Relaxed surfaces of KNbO3 (R3m)

Miller indices refer to the conventional cell with roughly a = 5.7 Å, c = 7.0 Å. A slab's termination, or an adsorbate's site, needn't be the most stable one. Unless it was free, the lattice is the bulk crystal's, which may come from another functional.

A (12-32) slab (7 K, 7 Nb and 21 O atoms), relaxed in r2SCAN with the first 13 atoms held:
35
Lattice="5.6956 0 0 0.0153 6.96 0 0 0 27.0376" pbc="T T F"
K 2.94 0.038 11.827
Nb 2.877 3.489 11.786
O 0.181 0.081 11.889
O 1.622 2.402 12.693
O 4.47 2.387 12.704
Nb 0.03 1.171 13.427
K 0.108 4.68 13.468
O 3.044 4.723 13.53
O 1.622 0.069 14.345
O 4.47 0.084 14.334
K 2.956 2.362 15.109
Nb 2.893 5.813 15.069
O 0.196 2.406 15.171
O 2.928 1.788 7.223
K 2.922 4.403 7.997
O 0.179 4.485 8.675
Nb 2.956 1.001 8.792
O 1.495 6.922 9.192
O 4.475 6.912 9.175
O 2.98 2.384 10.095
Nb 0.078 5.6 10.055
K 0.092 2.256 10.22
O 1.607 4.662 10.992
O 4.401 4.67 10.98
O 1.614 4.721 15.888
O 4.413 4.731 15.908
O 2.996 0.033 16.817
K 0.107 0.136 16.752
Nb 0.064 3.716 16.864
O 1.476 2.435 17.747
O 4.432 2.498 17.767
Nb 2.955 1.382 18.129
O 0.226 4.882 18.208
K 2.923 4.943 18.904
O 2.931 0.574 19.688
